Relaxed surfaces of BaAuSi (P-6m2)

Miller indices refer to the conventional cell with roughly a = 4.3 Å, c = 5.1 Å. A slab's termination, or an adsorbate's site, needn't be the most stable one. Unless it was free, the lattice is the bulk crystal's, which may come from another functional.

A (10-11) slab (5 Au, 5 Ba and 5 Si atoms), relaxed in r2SCAN with the first 3 atoms held:
15
Lattice="4.3318 0 0 2.1659 6.2689 0 0 0 28.8241" pbc="T T F"
Au 4.332 3.043 13.911
Ba 2.166 5.803 14.412
Si 2.166 2.294 14.913
Au 2.166 1.275 8.196
Ba 4.332 4.055 8.384
Si 4.332 0.511 8.839
Au 2.166 5.309 10.836
Ba 2.166 1.828 11.476
Si 4.332 4.551 11.88
Au 2.166 0.804 16.936
Ba 4.332 3.532 17.359
Si 4.332 0.07 18.018
Au 2.166 4.83 19.993
Ba 2.166 1.265 20.541
Si 4.332 4.029 20.647

A (11-22) slab (20 Au, 20 Ba and 20 Si atoms), relaxed in r2SCAN:
60
Lattice="6.6325 0 0 0 15.0057 0 0 0 32.2013" pbc="T T F"
Ba 5.438 11.113 7.844
Si 2.249 9.923 8.074
Au 1.937 12.295 8.183
Ba 3.981 7.387 9.437
Au 0.638 8.771 9.438
Si 0.468 13.754 9.42
Ba 3.799 14.954 9.536
Si 0.621 6.427 9.859
Au 0.387 1.098 9.975
Au 5.742 5.047 11.133
Si 5.726 9.979 11.093
Au 5.72 12.519 11.073
Si 5.577 2.628 11.183
Ba 2.36 3.774 11.151
Ba 2.453 11.212 11.289
Au 4.245 1.266 12.771
Si 4.295 6.283 12.755
Au 4.316 8.776 12.811
Si 4.323 13.754 12.791
Ba 1.016 7.587 12.909
Ba 0.992 14.981 12.912
Si 2.869 2.543 14.416
Au 2.884 5.04 14.432
Ba 6.19 11.276 14.431
Ba 6.192 3.799 14.47
Si 2.944 10.027 14.497
Au 2.887 12.526 14.479
Ba 4.778 0.033 16.101
Au 1.461 1.288 16.101
Si 1.461 6.27 16.101
Ba 4.778 7.515 16.101
Au 1.461 8.797 16.101
Si 1.461 13.778 16.101
Ba 3.363 3.799 17.731
Si 6.611 10.027 17.704
Au 0.036 12.526 17.723
Si 0.054 2.543 17.786
Au 0.039 5.04 17.769
Ba 3.366 11.276 17.77
Ba 1.906 7.587 19.293
Ba 1.931 14.981 19.289
Au 5.31 1.266 19.43
Si 5.26 6.283 19.446
Au 5.239 8.776 19.391
Si 5.232 13.754 19.41
Ba 0.469 11.212 20.912
Si 3.978 2.628 21.018
Ba 0.563 3.774 21.05
Au 3.813 5.047 21.068
Si 3.829 9.979 21.109
Au 3.835 12.519 21.128
Au 2.536 1.098 22.227
Si 2.301 6.427 22.343
Ba 5.756 14.954 22.665
Ba 5.574 7.387 22.764
Au 2.285 8.771 22.763
Si 2.455 13.754 22.781
Au 0.986 12.295 24.018
Si 0.674 9.923 24.127
Ba 4.117 11.113 24.358

A (11-20) slab (7 Au, 7 Ba and 7 Si atoms), relaxed in r2SCAN:
21
Lattice="5.0225 0 0 0 7.5028 0 0 0 28.7953" pbc="T T F"
Ba 0 7.437 7.772
Si 2.511 2.374 7.876
Au 2.511 4.763 8.262
Au 2.511 1.312 10.056
Ba 0 3.737 10.099
Si 2.511 6.374 10.092
Ba 0 0.06 12.246
Si 2.511 2.562 12.243
Au 2.511 5.082 12.213
Au 2.511 1.28 14.398
Ba 0 3.8 14.398
Si 2.511 6.272 14.398
Ba 0 0.06 16.549
Si 2.511 2.562 16.553
Au 2.511 5.082 16.583
Au 2.511 1.312 18.739
Ba 0 3.737 18.696
Si 2.511 6.374 18.703
Au 2.511 4.763 20.533
Si 2.511 2.374 20.92
Ba 0 7.437 21.023

A (11-21) slab (16 Au, 16 Ba and 16 Si atoms), relaxed in r2SCAN:
48
Lattice="7.5028 0 0 0 10.9392 0 0 0 31.7107" pbc="T T F"
Ba 7.252 10.757 7.952
Si 2.361 8.874 8.739
Si 6.273 2.86 9.001
Au 4.731 8.881 9.221
Au 1.109 3.228 9.318
Ba 7.451 6.338 9.656
Ba 3.65 1.002 9.83
Au 5.107 3.996 10.797
Au 1.303 9.519 10.836
Si 2.654 4.077 10.983
Si 6.339 9.537 10.952
Ba 3.755 7.157 11.842
Ba 0.03 1.675 12.023
Au 1.293 4.946 12.848
Si 6.304 4.923 12.812
Si 2.547 10.359 12.849
Au 5.03 10.342 12.888
Ba 3.831 2.582 13.875
Ba 0.042 8.048 13.858
Au 5.047 5.752 14.846
Si 6.283 0.233 14.885
Au 1.29 0.263 14.864
Si 2.543 5.698 14.859
Ba 0.036 3.457 15.857
Ba 3.788 8.874 15.854
Au 5.042 1.129 16.847
Si 2.532 1.158 16.826
Au 1.296 6.579 16.865
Si 6.294 6.632 16.851
Ba 0.08 9.749 17.836
Ba 3.794 4.283 17.853
Au 1.279 1.989 18.822
Si 6.298 1.972 18.862
Si 2.552 7.408 18.898
Au 5.045 7.385 18.863
Ba 3.782 10.656 19.687
Ba 0.004 5.174 19.869
Si 6.406 8.254 20.728
Si 2.587 2.794 20.758
Au 5.054 2.812 20.875
Au 1.356 8.335 20.913
Ba 7.401 0.39 21.881
Ba 3.7 5.993 22.054
Au 4.861 9.102 22.393
Au 0.979 3.45 22.49
Si 2.522 9.471 22.71
Si 6.112 3.456 22.971
Ba 3.5 1.574 23.758
